Relaxed surfaces of Hf6PtSbAl (P-6)

Miller indices refer to the conventional cell with roughly a = 7.8 Å, c = 3.5 Å. A slab's termination, or an adsorbate's site, needn't be the most stable one. Unless it was free, the lattice is the bulk crystal's, which may come from another functional.

A (10-10) slab (2 Al, 12 Hf, 2 Pt and 2 Sb atoms), relaxed in r2SCAN with the first 8 atoms held:
18
Lattice="3.5059 0 0 0 7.8264 0 0 0 28.0713" pbc="T T F"
Hf 0 1.888 11.977
Pt 1.753 3.913 12.019
Hf 1.753 7.062 11.993
Hf 0 4.89 13.793
Sb 0 0 14.278
Hf 1.753 2.361 14.758
Hf 1.753 6.23 16.083
Al 0 3.913 16.537
Sb 0 3.928 7.455
Hf 1.753 6.188 8.198
Hf 1.753 2.331 9.289
Al 0 0.017 9.755
Hf 0 4.947 10.3
Hf 0 1.003 17.098
Hf 1.753 3.116 18.618
Hf 0 5.761 18.774
Pt 1.753 7.786 18.946
Hf 0 1.361 20.307

A (10-10) slab (4 Al, 24 Hf, 4 Pt and 4 Sb atoms), relaxed in r2SCAN with the first 14 atoms held:
36
Lattice="3.5059 0 0 0 15.6527 0 0 0 28.5556" pbc="T T F"
Hf 0 1.888 12.461
Pt 1.753 3.913 12.503
Hf 1.753 7.062 12.477
Hf 0 9.714 12.461
Pt 1.753 11.74 12.503
Hf 1.753 14.888 12.477
Hf 0 4.89 14.278
Hf 0 12.716 14.278
Sb 0 0 14.762
Sb 0 7.826 14.762
Hf 1.753 2.361 15.242
Hf 1.753 10.188 15.242
Hf 1.753 6.23 16.567
Hf 1.753 14.056 16.567
Hf 0 0.924 7.648
Sb 0 3.901 7.861
Sb 0 11.763 7.975
Hf 1.753 14.149 8.513
Hf 1.753 6.181 8.679
Hf 1.753 2.297 9.761
Hf 1.753 10.123 9.783
Al 0 0 10.291
Al 0 7.827 10.25
Hf 0 4.938 10.752
Hf 0 12.792 10.786
Al 0 3.955 16.95
Al 0 11.72 16.992
Hf 0 8.823 17.546
Hf 0 1.045 17.579
Hf 1.753 3.242 19.087
Hf 1.753 10.849 19.138
Hf 0 5.924 19.199
Hf 0 13.569 19.216
Pt 1.753 7.979 19.337
Pt 1.753 15.646 19.409
Hf 0 1.406 20.752

A (11-20) slab (3 Al, 18 Hf, 3 Pt and 3 Sb atoms), relaxed in r2SCAN with the first 9 atoms held:
27
Lattice="3.5059 0 0 0 13.5556 0 0 0 25.9006" pbc="T T F"
Hf 0 5.044 11.413
Hf 0 8.553 11.485
Sb 0 2.259 12.462
Pt 1.753 6.778 12.462
Al 0 11.296 12.462
Hf 1.753 13.53 13.227
Hf 1.753 9.517 14.014
Hf 1.753 4.064 14.058
Hf 0 6.736 14.487
Hf 0 1.804 7.745
Hf 0 11.737 7.754
Pt 1.753 13.546 8.378
Sb 0 8.982 8.47
Al 0 4.588 8.615
Hf 1.753 6.803 9.4
Hf 1.753 2.702 10.099
Hf 1.753 10.844 10.166
Hf 0 13.511 10.529
Hf 0 1.769 15.349
Hf 0 11.8 15.298
Al 0 4.499 16.342
Pt 1.753 0.033 16.379
Sb 0 8.992 16.473
Hf 1.753 6.663 16.938
Hf 1.753 11.014 17.744
Hf 1.753 2.702 17.77
Hf 0 0.021 18.366

A (11-21) slab (4 Al, 24 Hf, 4 Pt and 4 Sb atoms), relaxed in r2SCAN with the first 18 atoms held:
36
Lattice="8.5757 0 0 -2.138 8.3049 0 0 0 24.1392" pbc="T T F"
Pt 2.15 2.773 10.111
Hf 0.542 0.631 10.157
Hf 5.04 6.46 10.621
Hf 4.715 3.253 10.717
Hf 1.909 5.36 10.765
Hf -0.723 3.538 11.147
Hf 3.566 0.171 11.177
Sb 6.438 0.93 11.417
Al -0.705 6.466 11.417
Pt 3.583 4.622 12.722
Hf 1.975 2.48 12.768
Hf 0.036 0.004 13.233
Hf 6.148 5.102 13.328
Hf 3.343 7.209 13.376
Hf 4.999 2.02 13.788
Hf 0.71 5.387 13.758
Al 2.866 0.01 14.028
Sb -0.705 2.779 14.028
Pt 0.755 1.04 7.611
Hf 5.778 7.183 7.722
Hf 3.355 1.501 8.228
Hf 0.547 3.679 8.239
Sb 2.935 7.499 8.209
Hf 3.698 4.725 8.303
Hf 6.576 1.814 8.696
Al 6.541 4.704 8.828
Hf 0.146 6.779 8.767
Hf 3.269 4.196 15.351
Pt 4.938 6.343 15.465
Hf 1.398 1.799 15.775
Hf 6.905 0.644 15.869
Hf -1.066 6.953 15.86
Hf 6.352 3.865 16.162
Hf 2.143 7.154 16.156
Al 4.242 1.7 16.56
Sb 0.663 4.703 16.83

A (21-30) slab (5 Al, 30 Hf, 5 Pt and 5 Sb atoms), relaxed in r2SCAN with the first 13 atoms held:
45
Lattice="3.5059 0 0 0 20.7066 0 0 0 26.955" pbc="T T F"
Pt 1.753 19.228 11.77
Al 0 2.958 12.624
Hf 1.753 16.261 12.825
Hf 0 10.328 12.974
Sb 0 7.395 13.477
Hf 0 13.76 13.708
Hf 1.753 0.918 13.811
Hf 1.753 5.007 13.797
Hf 0 18.804 13.751
Pt 1.753 11.832 14.331
Al 0 16.269 15.185
Hf 1.753 8.866 15.386
Hf 0 2.933 15.536
Al 0 17.639 7.608
Hf 1.753 10.491 7.864
Hf 0 4.285 8.104
Sb 0 1.396 8.259
Hf 0 7.961 8.585
Hf 0 12.88 8.619
Hf 1.753 19.699 8.705
Hf 1.753 15.663 8.772
Pt 1.753 5.957 9.053
Al 0 10.379 10.129
Hf 1.753 2.941 10.289
Hf 0 17.689 10.447
Sb 0 14.759 10.946
Hf 0 0.418 11.126
Hf 0 5.51 11.125
Hf 1.753 8.318 11.215
Hf 1.753 12.401 11.186
Sb 0 20.676 15.999
Hf 0 6.354 16.243
Hf 0 11.434 16.307
Hf 1.753 14.227 16.398
Hf 1.753 18.314 16.419
Pt 1.753 4.424 16.946
Al 0 8.884 17.719
Hf 1.753 1.454 17.83
Hf 0 16.274 18.113
Hf 1.753 10.924 18.687
Sb 0 13.327 18.711
Hf 1.753 6.852 18.766
Hf 0 19.656 18.779
Hf 0 4.037 18.859
Pt 1.753 17.795 19.435

A (20-21) slab (5 Al, 30 Hf, 5 Pt and 5 Sb atoms), relaxed in r2SCAN with the first 16 atoms held:
45
Lattice="7.8264 0 0 3.9132 9.7521 0 0 0 26.4019" pbc="T T F"
Hf 9.852 7.591 11.592
Al 7.826 1.901 12.434
Hf 9.378 4.398 12.373
Hf 2.864 1.535 12.812
Hf 4.678 8.84 12.822
Pt 7.826 8.822 12.84
Hf 6.85 6.329 12.898
Sb 3.913 5.992 13.246
Hf 5.51 3.477 13.326
Hf 5.939 0.36 14.029
Hf 9.378 6.918 14.81
Al 7.826 4.422 14.871
Hf 2.864 4.056 15.249
Hf 0.765 1.609 15.258
Pt 3.913 1.591 15.277
Hf 6.85 8.849 15.335
Al 3.856 6.741 7.645
Hf 5.381 9.194 7.719
Sb 3.984 0.974 7.938
Pt 7.677 3.878 7.921
Hf 6.665 6.405 8.046
Hf 6.904 1.358 8.122
Hf 4.789 3.913 8.126
Hf 9.478 8.304 8.648
Hf 9.82 5.109 9.175
Hf 1.606 1.814 9.804
Al 3.928 9.162 10.095
Hf 6.804 8.789 10.319
Hf 6.861 3.794 10.393
Hf 4.674 6.304 10.406
Pt 7.836 6.302 10.422
Hf 5.483 0.91 10.764
Sb 3.883 3.443 10.795
Sb 3.909 8.52 15.605
Hf 5.545 6.014 15.788
Hf 5.943 2.851 16.562
Hf 9.465 9.373 17.115
Al 7.881 6.895 17.359
Hf 8.614 4.015 17.531
Hf 2.953 6.477 17.593
Hf 2.859 1.513 17.681
Pt 3.81 4.016 17.739
Hf 5.413 8.32 17.972
Sb 7.823 1.282 18.308
Hf 5.882 5.313 18.674

A (10-11) slab (4 Al, 24 Hf, 4 Pt and 4 Sb atoms), relaxed in r2SCAN with the first 14 atoms held:
36
Lattice="7.8264 0 0 3.9132 7.6309 0 0 0 27.1265" pbc="T T F"
Sb 3.913 1.215 11.342
Hf 4.678 4.05 11.849
Pt 7.826 4.027 11.861
Al 3.913 6.839 12.38
Hf 6.778 6.372 12.621
Hf 1.552 1.594 13.119
Hf 9.852 4.869 13.399
Hf 5.51 0.417 13.728
Hf 6.85 3.256 14.233
Sb 3.913 2.825 14.456
Pt 7.826 5.637 14.975
Hf 4.678 5.66 14.963
Al 7.826 0.819 15.494
Hf 2.864 0.352 15.735
Hf 9.386 4.716 7.864
Sb 7.858 7.217 7.977
Hf 6.861 0.116 8.162
Pt 7.838 2.522 8.659
Hf 4.699 2.415 8.891
Al 3.957 5.224 9.273
Hf 6.802 4.851 9.523
Hf 1.563 0.031 10.019
Hf 2.038 3.285 10.34
Hf 9.449 6.429 10.528
Hf 6.872 1.663 10.994
Hf 9.446 3.231 16.264
Hf 9.846 6.447 16.522
Hf 5.5 1.968 16.828
Hf 6.856 4.787 17.27
Sb 4.043 4.383 17.926
Hf 4.663 7.229 17.889
Pt 7.741 7.129 18.244
Al 7.867 2.394 18.543
Hf 2.814 1.846 18.704
Hf 9.27 4.84 19.016
Hf 5.989 0.393 19.299

A (0001) slab (3 Al, 18 Hf, 3 Pt and 3 Sb atoms), relaxed in r2SCAN with the first 9 atoms held:
27
Lattice="7.8264 0 0 -3.9132 6.7778 0 0 0 23.7647" pbc="T T F"
Hf 2.026 0.042 11.006
Hf 6.778 1.733 11.006
Al 3.913 2.259 11.006
Sb 0 4.519 11.006
Hf 2.936 5.003 11.006
Pt 0 0 12.759
Hf 4.678 0.026 12.759
Hf 1.597 2.714 12.759
Hf 5.465 4.038 12.759
Sb 0 4.519 7.195
Hf 2.199 0.064 7.678
Hf 6.671 1.872 7.678
Hf 2.87 4.841 7.678
Al 3.913 2.259 7.884
Pt 0 0 9.047
Hf 1.513 2.753 9.326
Hf -2.285 4.091 9.326
Hf 0.772 6.711 9.326
Al 3.913 2.259 14.261
Hf -1.001 1.749 14.479
Hf 2.899 5.036 14.479
Hf -1.898 6.77 14.479
Sb 0 4.519 14.899
Hf 4.772 0.364 16.056
Hf 1.842 2.463 16.056
Hf 5.125 3.951 16.056
Pt 0 0 16.25

A (12-30) slab (5 Al, 30 Hf, 5 Pt and 5 Sb atoms), relaxed in r2SCAN with the first 19 atoms held:
45
Lattice="3.5059 0 0 0 20.7066 0 0 0 28.9518" pbc="T T F"
Pt 1.753 14.79 11.77
Sb 0 10.353 12.624
Hf 1.753 17.774 12.776
Hf 0 3.037 13.037
Al 0 5.916 13.477
Hf 0 20.285 13.629
Hf 1.753 8.254 13.806
Hf 0 15.132 13.766
Hf 1.753 12.427 13.85
Pt 1.753 1.479 14.331
Sb 0 17.749 15.185
Hf 1.753 4.462 15.338
Hf 0 10.433 15.599
Al 0 13.311 16.039
Hf 0 6.974 16.191
Hf 0 1.821 16.328
Hf 1.753 15.649 16.368
Hf 1.753 19.823 16.412
Pt 1.753 8.874 16.893
Sb 0 16.392 7.449
Hf 0 9.047 8.083
Al 0 11.973 8.41
Hf 1.753 14.35 8.7
Hf 0 5.466 8.787
Hf 1.753 18.234 8.928
Pt 1.753 7.372 9.041
Sb 0 2.876 10.008
Hf 1.753 10.366 10.218
Hf 0 16.351 10.488
Al 0 19.236 10.932
Hf 0 12.931 11.077
Hf 0 7.739 11.162
Hf 1.753 0.811 11.276
Hf 1.753 5.051 11.312
Hf 1.753 11.811 17.81
Sb 0 4.413 17.858
Hf 0 17.789 18.159
Al 0 0.002 18.495
Hf 1.753 2.207 18.753
Hf 1.753 6.627 18.754
Hf 0 14.321 18.766
Hf 0 9.24 18.87
Pt 1.753 16.212 19.558
Hf 1.753 19.351 20.255
Hf 0 17.099 21.288

A (12-31) slab (5 Al, 30 Hf, 5 Pt and 5 Sb atoms), relaxed in r2SCAN with the first 18 atoms held:
45
Lattice="8.5757 0 0 -0.7048 10.4842 0 0 0 24.51" pbc="T T F"
Al 2.866 1.961 10.337
Hf 7.581 9.159 10.46
Hf 3.408 6.48 10.57
Hf 2.143 9.542 10.805
Hf 1.469 4.198 11.637
Hf 6.433 6.288 11.672
Sb 0.728 7.083 11.716
Hf 6.914 3.169 12.05
Pt 7.154 0.5 12.061
Al 4.3 4.402 12.405
Hf 1.144 1.116 12.528
Hf 4.842 8.921 12.639
Hf 4.281 1.499 12.873
Hf 2.902 6.639 13.705
Hf 7.866 8.73 13.741
Sb 2.162 9.524 13.784
Pt 0.012 2.941 14.129
Hf -0.229 5.61 14.118
Sb 6.39 2.078 7.326
Hf 3.595 1.568 7.734
Hf 6.602 9.904 7.731
Pt 3.511 6.24 7.999
Hf 3.406 8.974 7.986
Al 0.828 10.107 8.268
Hf 6.152 6.838 8.484
Hf 2.072 4.124 8.601
Hf 0.842 7.253 8.861
Sb 7.851 4.62 9.401
Hf -0.001 1.709 9.51
Hf 4.972 3.778 9.555
Hf 5.508 0.759 9.971
Pt 5.026 8.562 10.002
Al 5.686 6.869 14.383
Hf 2.595 3.595 14.715
Hf 6.963 0.879 14.77
Hf 5.74 4.092 14.977
Hf 1.453 0.628 15.668
Hf 4.306 8.999 15.695
Sb 4.364 1.583 16.01
Hf 1.174 7.956 16.097
Pt 1.27 5.358 16.344
Hf 3.885 5.954 16.529
Al 7.171 9.295 16.541
Hf 8.222 3.319 16.634
Hf 7.062 6.356 16.726

A (21-31) slab (5 Al, 30 Hf, 5 Pt and 5 Sb atoms), relaxed in r2SCAN with the first 17 atoms held:
45
Lattice="8.5757 0 0 0.7048 10.4842 0 0 0 24.5572" pbc="T T F"
Hf 0.994 9.105 10.531
Hf 5.233 6.53 10.566
Hf 6.433 9.509 10.852
Hf 7.148 4.228 11.637
Hf 2.102 6.291 11.649
Al 7.847 7.083 11.724
Hf 1.596 3.173 12.007
Pt 1.421 0.5 12.069
Sb 4.276 4.402 12.413
Hf 7.432 1.062 12.599
Hf 3.8 8.971 12.634
Hf 4.295 1.466 12.92
Hf 5.714 6.669 13.705
Hf 0.669 8.732 13.717
Al 6.414 9.524 13.792
Pt 8.564 2.941 14.137
Hf 8.739 5.614 14.075
Hf 4.812 1.58 7.761
Hf 2.076 10.085 7.779
Al 1.943 2.509 7.857
Sb 7.768 9.991 7.899
Pt 5.014 6.189 8.028
Hf 5.086 8.956 7.987
Hf 6.623 4.173 8.541
Hf 2.349 6.759 8.543
Hf 7.77 7.17 8.927
Al 0.738 4.579 9.526
Hf 8.498 1.634 9.581
Hf 3.657 3.906 9.612
Hf 3.056 0.774 9.977
Pt 3.542 8.547 10.014
Sb 5.75 1.956 10.4
Sb 2.869 6.92 14.436
Hf 1.682 0.943 14.754
Hf 6.016 3.615 14.809
Hf 2.858 4.032 14.938
Hf 7.073 0.644 15.586
Hf 4.333 9.058 15.711
Al 4.306 1.49 15.843
Hf 7.3 8.036 16.063
Pt 7.325 5.436 16.413
Hf 0.457 3.428 16.612
Hf 4.703 5.914 16.588
Sb 1.328 9.437 16.714
Hf 1.409 6.415 16.775

A (30-31) slab (6 Al, 36 Hf, 6 Pt and 6 Sb atoms), relaxed in r2SCAN with the first 21 atoms held:
54
Lattice="7.8264 0 0 3.9132 12.5123 0 0 0 25.9909" pbc="T T F"
Hf 4.678 10.328 10.873
Pt 7.826 10.314 10.895
Hf 9.378 5.883 11.298
Hf 6.85 7.879 11.437
Al 7.826 3.446 11.844
Sb 3.913 7.617 11.844
Hf 9.852 11.81 11.809
Hf 2.864 3.161 12.286
Hf 5.51 5.166 12.412
Pt 3.913 0.749 12.794
Hf 0.765 0.763 12.772
Hf 9.378 8.83 13.197
Hf 6.85 10.826 13.336
Hf 5.939 2.245 13.708
Al 7.826 6.393 13.743
Sb 3.913 10.564 13.743
Hf 2.864 6.108 14.185
Hf 5.51 8.113 14.311
Pt 3.913 3.696 14.693
Hf 8.591 3.71 14.671
Hf 9.378 11.777 15.096
Hf 1.194 0.119 7.753
Sb 3.878 1.376 7.757
Hf 6.884 2.167 7.88
Al 3.864 9.984 8.049
Hf 9.646 6.011 8.248
Hf 6.666 9.897 8.534
Hf 9.707 11.943 8.787
Pt 7.593 7.411 8.952
Hf 4.725 7.47 9.117
Hf 1.587 2.877 9.389
Hf 6.939 4.86 9.537
Sb 3.952 4.616 9.702
Hf 9.799 8.796 9.863
Al 7.843 0.638 10.139
Hf 2.879 0.195 10.368
Hf 5.449 2.155 10.477
Hf 2.926 1.264 15.282
Sb 7.819 0.973 15.555
Al 7.808 9.338 15.575
Hf 5.91 5.249 15.672
Hf 2.93 9.019 16.016
Hf 5.527 11.019 16.327
Hf 8.654 6.754 16.529
Pt 3.817 6.609 16.69
Hf 5.577 2.154 16.854
Hf 2.83 4.13 17.033
Hf 6.003 8.022 17.449
Al 7.864 12.282 17.568
Sb 7.79 4.083 17.688
Hf 1.433 1.439 17.888
Hf 10.684 11.938 17.898
Hf 8.783 9.53 18.168
Pt 3.907 9.601 18.293
